Relaxed structures from a DFT study of Fe on Ga's site at the Ga core of the 30° Shockley partial in GaAs (F-43m)

They can include metastable forms and reference structures, such as a clean host or a free molecule. Learned potentials proposed many of the starting structures, and made any amorphous part.

The defect in the dipole's cell (As288FeGa287, net moment 5 μB), relaxed in r2SCAN:
576
Lattice="21.4436 -19.6645 0.9696 20.3312 19.6645 -0.8532 0 0 16.0337" pbc="T T T"
As 12.495 9.408 -0.361
Ga 28.723 10.223 -0.287
As 17.197 6.133 -0.184
As 24.151 6.121 -0.153
Ga 19.518 6.941 -0.152
Ga 26.457 6.935 -0.206
As 19.489 9.394 -0.164
As 26.426 9.387 -0.21
Ga 14.831 10.216 -0.233
Ga 21.804 10.208 -0.158
As 14.857 12.677 -0.206
Ga 24.116 13.476 -0.15
As 21.913 2.851 -0.072
Ga 17.262 3.683 -0.118
Ga 24.218 3.669 -0.098
As 21.806 12.662 -0.122
Ga 17.189 13.487 -0.132
As 24.138 15.931 -0.075
Ga 22.026 0.399 0.045
As 17.252 15.943 -0.046
Ga 19.583 16.777 -0.019
As 12.97 -0.456 0.142
Ga 15.215 0.414 0.053
Ga 26.861 -2.858 0.237
Ga 12.988 -2.918 0.288
As 29.295 -6.935 0.401
As 31.643 -3.585 0.394
Ga 10.73 -6.306 0.47
Ga 31.624 -6.066 0.495
As 10.758 -3.897 0.477
As 8.392 -7.008 0.596
Ga 6.1 -2.901 0.72
Ga 34 -2.807 0.861
As 6.141 -0.427 0.86
Ga 3.903 0.443 0.967
As 41.226 -0.424 1.1
Ga 38.936 0.411 1.16
As 4.22 2.886 1.204
As 34.163 -0.365 1.279
Ga 6.581 3.688 1.267
As 6.637 6.145 1.369
Ga 34.489 3.747 1.505
As 34.526 6.189 1.536
Ga 8.982 6.931 1.557
Ga 11.329 10.256 1.617
As 11.428 2.81 1.683
As 32.19 2.995 1.675
As 13.69 6.132 1.721
Ga 29.909 6.995 1.671
As 29.892 9.434 1.693
As 9.584 -0.622 1.764
Ga 13.744 3.676 1.797
Ga 27.68 3.677 1.849
As 27.622 6.133 1.789
Ga 16.019 6.946 1.805
As 16.002 9.402 1.785
As 22.962 9.388 1.84
Ga 18.328 10.213 1.84
Ga 25.271 10.201 1.803
As 25.263 12.652 1.836
As 18.433 2.857 1.91
As 25.382 2.855 1.909
Ga 20.746 3.671 1.92
As 20.68 6.123 1.862
Ga 22.993 6.935 1.852
As 18.341 12.669 1.875
Ga 20.661 13.485 1.896
As 23.219 -0.42 2.048
As 30.043 -0.409 1.954
Ga 25.52 0.402 2.009
As 20.711 15.942 1.977
Ga 23.027 16.774 1.959
As 16.278 -0.415 2.113
Ga 11.767 0.396 2.075
Ga 18.576 0.409 2.069
As 18.73 -16.789 2.209
Ga 21.042 -15.958 2.176
As 21.043 -3.685 2.19
Ga 16.409 -2.868 2.217
Ga 23.356 -2.871 2.192
As 21.106 -13.502 2.251
Ga 16.498 -12.67 2.312
Ga 23.426 -12.684 2.262
As 16.502 -10.219 2.335
As 23.45 -10.227 2.289
Ga 18.811 -9.405 2.291
Ga 25.774 -9.413 2.332
As 18.789 -6.953 2.274
As 25.767 -6.957 2.306
Ga 21.101 -6.138 2.257
As 14.117 -3.704 2.307
As 28.052 -3.678 2.284
Ga 30.373 -2.821 2.321
Ga 14.156 -6.158 2.352
Ga 28.093 -6.134 2.378
Ga 9.557 -3.011 2.408
Ga 32.17 0.654 2.376
As 30.45 -10.257 2.484
Ga 11.876 -9.442 2.466
As 11.861 -6.999 2.496
As 32.794 -6.933 2.535
Ga 7.234 -6.202 2.615
As 7.251 -3.757 2.67
Ga 7.495 0.415 2.747
Ga 35.136 -6.149 2.757
As 35.191 -3.692 2.843
Ga 37.547 -2.89 2.937
As 2.834 -0.425 2.976
Ga 0.55 0.42 3.037
As 37.791 -0.437 3.147
Ga 35.508 0.366 3.244
As 7.796 2.828 3.26
As 35.617 2.856 3.46
Ga 10.17 3.588 3.608
As 10.164 6.073 3.594
Ga 33.379 6.989 3.561
As 12.495 9.407 3.649
Ga 31.084 3.846 3.689
As 31.05 6.261 3.679
Ga 12.493 6.932 3.699
Ga 28.738 10.223 3.718
As 14.927 2.854 3.845
As 28.841 2.86 3.841
As 17.191 6.126 3.826
Ga 26.465 6.946 3.799
As 19.492 9.394 3.847
As 26.433 9.397 3.795
Ga 14.827 10.222 3.775
As 14.848 12.684 3.806
As 21.917 2.854 3.934
Ga 17.254 3.673 3.894
Ga 24.22 3.669 3.909
As 24.16 6.123 3.852
Ga 19.513 6.94 3.859
Ga 21.814 10.205 3.855
As 21.818 12.664 3.888
Ga 17.181 13.487 3.883
Ga 24.13 13.485 3.859
As 24.182 15.945 3.93
Ga 22.061 0.403 4.042
Ga 28.913 0.38 3.979
As 17.234 15.943 3.975
Ga 19.562 16.773 3.994
As 19.767 -0.417 4.064
As 26.627 -0.422 4.057
Ga 15.057 0.41 4.087
As 22.184 -16.783 4.174
Ga 17.578 -15.964 4.231
Ga 24.513 -15.952 4.185
As 17.578 -3.69 4.217
As 24.531 -3.692 4.22
Ga 19.879 -2.869 4.185
As 12.733 -0.436 4.198
As 17.639 -13.505 4.299
As 24.584 -13.497 4.269
Ga 19.949 -12.683 4.264
Ga 26.916 -12.684 4.332
As 19.965 -10.227 4.292
Ga 22.281 -9.41 4.29
As 15.328 -6.964 4.341
As 22.265 -6.956 4.271
Ga 17.631 -6.142 4.28
Ga 24.586 -6.145 4.295
Ga 12.94 -2.885 4.3
Ga 26.849 -2.866 4.253
As 13.049 -10.241 4.438
As 26.951 -10.223 4.351
Ga 15.349 -9.412 4.351
As 29.299 -6.933 4.408
As 31.66 -3.583 4.399
Ga 29.285 -9.406 4.46
Ga 10.671 -6.143 4.488
Ga 31.63 -6.065 4.5
As 10.637 -3.663 4.5
As 8.383 -6.993 4.604
Ga 6.17 -2.902 4.722
As 6.417 -0.438 4.818
Ga 34.041 -2.845 4.854
Ga 4.091 0.417 4.938
Ga 32.256 0.649 4.86
As 41.154 -0.426 5.13
Ga 38.866 0.414 5.203
As 4.249 2.874 5.203
As 34.38 -0.431 5.275
Ga 6.597 3.678 5.261
As 6.647 6.139 5.366
Ga 34.511 3.752 5.485
As 34.535 6.193 5.544
As 32.228 2.975 5.638
Ga 8.987 6.931 5.558
Ga 11.328 10.258 5.625
As 11.385 2.786 5.714
As 13.677 6.114 5.734
Ga 29.902 7.004 5.71
As 29.889 9.441 5.714
Ga 13.724 3.651 5.815
Ga 27.67 3.683 5.828
As 27.617 6.138 5.799
Ga 16.009 6.936 5.813
As 15.996 9.394 5.79
Ga 25.264 10.192 5.81
As 30.243 -0.351 5.948
As 18.44 2.858 5.915
As 25.375 2.855 5.919
Ga 20.75 3.674 5.927
As 20.683 6.126 5.869
Ga 22.996 6.94 5.854
As 22.949 9.394 5.872
Ga 18.325 10.205 5.851
As 25.255 12.644 5.851
As 18.345 12.663 5.88
Ga 20.667 13.484 5.904
Ga 18.595 0.409 6.041
Ga 25.482 0.402 6.047
As 20.718 15.943 5.975
Ga 23.034 16.781 5.951
As 16.303 -0.421 6.06
As 23.192 -0.423 6.075
As 18.716 -16.787 6.221
Ga 21.032 -15.955 6.188
As 21.04 -3.687 6.205
Ga 16.411 -2.873 6.21
Ga 23.351 -2.873 6.204
As 21.101 -13.5 6.261
Ga 16.504 -12.667 6.318
Ga 23.421 -12.676 6.271
As 16.504 -10.217 6.348
As 23.45 -10.22 6.298
Ga 18.812 -9.404 6.302
Ga 25.777 -9.406 6.343
As 18.787 -6.952 6.288
As 25.776 -6.947 6.314
Ga 14.161 -6.162 6.346
Ga 21.099 -6.139 6.269
As 14.119 -3.709 6.285
As 28.075 -3.659 6.289
Ga 30.402 -2.784 6.319
Ga 11.626 0.385 6.272
Ga 11.876 -9.445 6.441
As 11.865 -7.003 6.437
Ga 28.105 -6.12 6.384
As 30.451 -10.258 6.49
As 32.79 -6.932 6.546
Ga 7.225 -6.216 6.634
Ga 9.523 -3.009 6.625
As 7.225 -3.775 6.715
Ga 35.131 -6.147 6.777
As 35.176 -3.688 6.879
As 2.872 -0.416 6.915
Ga 7.351 0.435 6.948
Ga 37.527 -2.878 6.959
Ga 0.582 0.421 6.992
As 37.707 -0.418 7.203
As 9.517 -0.615 7.255
Ga 35.411 0.444 7.334
As 7.758 2.854 7.288
As 35.6 2.902 7.481
Ga 10.148 3.605 7.631
As 10.155 6.084 7.605
Ga 33.371 6.993 7.567
Ga 31.085 3.728 7.675
As 31.069 6.18 7.677
Ga 12.489 6.935 7.708
As 12.494 9.408 7.656
Ga 28.72 10.222 7.73
As 28.813 2.884 7.839
As 17.195 6.133 7.833
Ga 26.456 6.936 7.811
As 26.423 9.387 7.807
Ga 14.829 10.216 7.783
As 14.856 12.677 7.811
Ga 29 0.44 7.912
As 14.949 2.854 7.852
As 21.913 2.852 7.945
Ga 17.263 3.682 7.899
Ga 24.218 3.672 7.919
As 24.149 6.124 7.864
Ga 19.515 6.949 7.865
As 19.513 9.406 7.853
Fe 21.806 10.208 7.855
As 21.805 12.636 7.9
Ga 17.189 13.487 7.885
Ga 24.108 13.477 7.867
As 24.138 15.933 7.942
As 26.7 -0.41 8.033
As 17.252 15.943 7.971
Ga 19.583 16.778 7.998
As 19.724 -0.416 8.082
Ga 15.215 0.415 8.07
Ga 22.026 0.4 8.062
As 22.193 -16.783 8.173
Ga 17.579 -15.959 8.247
Ga 24.521 -15.954 8.182
As 17.561 -3.685 8.228
As 24.541 -3.684 8.226
Ga 19.866 -2.867 8.195
As 12.97 -0.456 8.159
As 17.639 -13.501 8.31
As 24.588 -13.499 8.268
Ga 19.949 -12.682 8.275
Ga 26.922 -12.694 8.334
As 19.969 -10.226 8.301
Ga 22.285 -9.408 8.3
As 22.272 -6.953 8.279
Ga 17.619 -6.139 8.29
Ga 24.592 -6.139 8.302
Ga 12.988 -2.918 8.305
Ga 26.861 -2.858 8.253
As 13.028 -10.221 8.446
As 26.952 -10.23 8.357
Ga 15.337 -9.412 8.36
As 15.312 -6.959 8.352
As 29.295 -6.936 8.418
As 31.643 -3.585 8.411
Ga 29.284 -9.409 8.467
Ga 10.729 -6.306 8.487
Ga 31.623 -6.066 8.511
As 10.758 -3.897 8.493
As 8.391 -7.008 8.613
Ga 6.101 -2.901 8.737
Ga 34 -2.807 8.878
As 6.141 -0.427 8.877
Ga 3.903 0.444 8.984
As 41.225 -0.423 9.117
Ga 38.935 0.412 9.177
As 4.22 2.886 9.221
As 34.163 -0.365 9.296
Ga 6.582 3.688 9.284
As 6.637 6.146 9.386
Ga 34.489 3.747 9.522
As 34.526 6.189 9.552
Ga 8.982 6.931 9.574
Ga 11.329 10.256 9.634
As 11.428 2.81 9.7
As 32.19 2.995 9.691
As 13.689 6.131 9.738
Ga 29.908 6.995 9.688
As 29.89 9.434 9.71
As 9.584 -0.622 9.782
Ga 13.744 3.675 9.814
As 27.621 6.134 9.806
Ga 16.018 6.946 9.822
As 15.999 9.402 9.801
As 22.946 9.398 9.836
Ga 18.327 10.211 9.849
Ga 25.264 10.197 9.821
As 18.434 2.858 9.927
As 25.382 2.855 9.926
Ga 20.747 3.674 9.936
Ga 27.679 3.678 9.866
As 20.681 6.127 9.877
Ga 22.994 6.942 9.871
As 18.342 12.668 9.89
As 25.26 12.651 9.851
Ga 20.662 13.49 9.906
As 30.042 -0.408 9.971
Ga 25.52 0.402 10.025
As 20.71 15.946 9.995
Ga 23.026 16.776 9.975
As 16.278 -0.415 10.13
As 23.219 -0.42 10.064
Ga 11.766 0.396 10.092
Ga 18.576 0.409 10.086
As 18.73 -16.789 10.226
Ga 21.042 -15.957 10.193
As 21.043 -3.685 10.207
Ga 16.409 -2.868 10.233
Ga 23.356 -2.871 10.208
As 21.106 -13.502 10.268
Ga 16.498 -12.67 10.329
Ga 23.426 -12.684 10.278
As 23.45 -10.227 10.306
Ga 18.811 -9.405 10.308
Ga 25.774 -9.413 10.349
As 18.789 -6.953 10.291
As 25.767 -6.957 10.323
Ga 21.101 -6.138 10.274
As 14.117 -3.704 10.324
As 28.052 -3.679 10.301
Ga 30.373 -2.821 10.337
As 16.502 -10.219 10.352
Ga 14.156 -6.158 10.369
Ga 28.093 -6.134 10.395
Ga 9.556 -3.011 10.425
Ga 32.17 0.654 10.394
As 30.45 -10.257 10.501
Ga 11.876 -9.442 10.483
As 11.861 -6.999 10.512
As 32.794 -6.933 10.552
Ga 7.231 -6.203 10.631
As 7.251 -3.758 10.687
Ga 35.136 -6.149 10.773
Ga 7.495 0.415 10.764
As 35.191 -3.692 10.86
Ga 37.547 -2.889 10.954
As 2.834 -0.424 10.993
Ga 0.549 0.421 11.054
As 37.791 -0.436 11.164
Ga 35.508 0.366 11.261
As 7.797 2.828 11.277
As 35.617 2.856 11.477
Ga 10.17 3.588 11.626
As 10.164 6.073 11.611
Ga 33.379 6.989 11.577
Ga 31.084 3.846 11.706
As 31.05 6.261 11.696
Ga 12.493 6.932 11.716
As 12.495 9.407 11.666
Ga 28.736 10.223 11.734
As 17.191 6.126 11.842
Ga 26.465 6.947 11.816
As 26.431 9.398 11.814
Ga 14.828 10.222 11.795
As 14.848 12.684 11.823
As 14.927 2.854 11.862
As 21.917 2.854 11.95
As 28.841 2.86 11.858
Ga 17.254 3.672 11.911
Ga 24.22 3.669 11.924
As 24.16 6.124 11.871
Ga 19.514 6.94 11.874
As 19.491 9.394 11.858
Ga 21.812 10.207 11.863
As 21.817 12.665 11.899
Ga 17.181 13.488 11.897
Ga 24.13 13.486 11.873
As 24.182 15.946 11.947
Ga 28.913 0.38 11.996
As 17.234 15.944 11.991
Ga 19.561 16.776 12.014
As 19.767 -0.417 12.08
As 26.627 -0.422 12.073
Ga 15.057 0.41 12.104
Ga 22.061 0.403 12.059
As 22.184 -16.782 12.19
Ga 17.578 -15.964 12.248
Ga 24.513 -15.952 12.202
As 17.578 -3.69 12.234
As 24.531 -3.692 12.237
Ga 19.879 -2.869 12.202
As 12.733 -0.436 12.215
As 17.639 -13.505 12.316
As 24.584 -13.497 12.286
Ga 19.949 -12.683 12.281
Ga 26.916 -12.684 12.349
As 19.965 -10.227 12.309
Ga 22.281 -9.41 12.307
As 22.265 -6.956 12.288
Ga 17.631 -6.142 12.296
Ga 24.586 -6.145 12.312
Ga 12.94 -2.885 12.317
Ga 26.849 -2.866 12.27
As 26.951 -10.222 12.368
Ga 15.349 -9.412 12.368
As 15.328 -6.964 12.357
As 29.299 -6.932 12.425
As 31.66 -3.583 12.416
As 13.049 -10.241 12.454
Ga 29.285 -9.405 12.477
Ga 10.67 -6.143 12.504
Ga 31.63 -6.065 12.517
As 10.637 -3.663 12.517
As 8.383 -6.993 12.62
Ga 6.169 -2.902 12.739
As 6.417 -0.438 12.835
Ga 34.041 -2.845 12.87
Ga 32.256 0.649 12.876
Ga 4.091 0.417 12.956
As 41.153 -0.424 13.147
Ga 38.865 0.415 13.22
As 4.249 2.874 13.219
As 34.38 -0.431 13.291
Ga 6.597 3.678 13.278
As 6.647 6.139 13.382
Ga 34.511 3.752 13.501
As 34.535 6.193 13.561
Ga 8.987 6.931 13.575
Ga 11.329 10.258 13.642
As 11.386 2.786 13.731
As 32.228 2.974 13.655
Ga 29.903 7.004 13.726
As 29.889 9.441 13.73
Ga 13.724 3.651 13.832
Ga 27.67 3.682 13.844
As 13.678 6.114 13.751
As 27.617 6.138 13.815
Ga 16.01 6.936 13.83
As 15.999 9.395 13.807
Ga 25.269 10.196 13.83
As 18.439 2.857 13.932
As 25.375 2.855 13.936
Ga 20.75 3.671 13.943
As 20.682 6.123 13.884
Ga 22.994 6.934 13.874
As 22.961 9.386 13.868
Ga 18.327 10.208 13.86
As 25.257 12.646 13.866
As 18.344 12.664 13.895
Ga 20.664 13.485 13.912
As 30.243 -0.351 13.965
As 20.718 15.942 13.991
Ga 23.034 16.78 13.968
As 16.303 -0.421 14.077
As 23.192 -0.423 14.092
Ga 18.594 0.408 14.058
Ga 25.483 0.401 14.064
As 18.716 -16.786 14.238
Ga 21.032 -15.955 14.205
As 21.04 -3.687 14.222
Ga 16.411 -2.873 14.227
Ga 23.351 -2.873 14.221
As 21.101 -13.499 14.278
Ga 16.504 -12.667 14.335
Ga 23.421 -12.676 14.288
As 23.45 -10.22 14.315
Ga 18.812 -9.405 14.319
As 18.787 -6.952 14.305
As 25.776 -6.947 14.331
Ga 21.099 -6.139 14.286
As 14.119 -3.709 14.302
As 28.075 -3.659 14.305
Ga 30.402 -2.784 14.336
Ga 11.626 0.385 14.289
As 16.504 -10.217 14.365
Ga 25.777 -9.406 14.36
Ga 14.161 -6.162 14.363
Ga 28.105 -6.12 14.401
As 30.452 -10.257 14.507
Ga 11.876 -9.445 14.458
As 11.864 -7.003 14.453
As 32.791 -6.931 14.563
Ga 9.523 -3.009 14.642
Ga 7.227 -6.215 14.65
As 7.225 -3.774 14.732
Ga 35.131 -6.146 14.794
As 35.176 -3.688 14.896
As 2.872 -0.417 14.931
Ga 37.527 -2.878 14.975
Ga 0.582 0.421 15.009
Ga 7.351 0.435 14.965
As 37.707 -0.418 15.219
As 9.517 -0.615 15.272
As 7.759 2.855 15.305
Ga 35.411 0.444 15.351
As 35.6 2.901 15.498
Ga 10.148 3.605 15.648
As 10.155 6.084 15.622
Ga 33.372 6.993 15.584
Ga 31.086 3.727 15.692
As 31.07 6.18 15.694
Ga 12.489 6.935 15.725
Ga 29 0.44 15.929
As 14.949 2.853 15.869
As 28.813 2.884 15.856
As 26.7 -0.41 16.05
As 19.724 -0.416 16.098
As 22.193 -16.783 16.189
Ga 24.521 -15.954 16.199
As 17.561 -3.685 16.245
As 24.541 -3.684 16.243
Ga 19.866 -2.867 16.212
Ga 17.579 -15.959 16.264
As 17.639 -13.501 16.327
As 24.588 -13.499 16.285
Ga 19.949 -12.682 16.292
As 19.969 -10.226 16.318
Ga 22.285 -9.408 16.317
As 22.272 -6.953 16.296
Ga 17.619 -6.139 16.307
Ga 24.592 -6.139 16.319
Ga 26.922 -12.694 16.351
As 26.952 -10.23 16.374
Ga 15.337 -9.412 16.377
As 15.312 -6.959 16.369
As 13.028 -10.221 16.463
Ga 29.284 -9.409 16.484
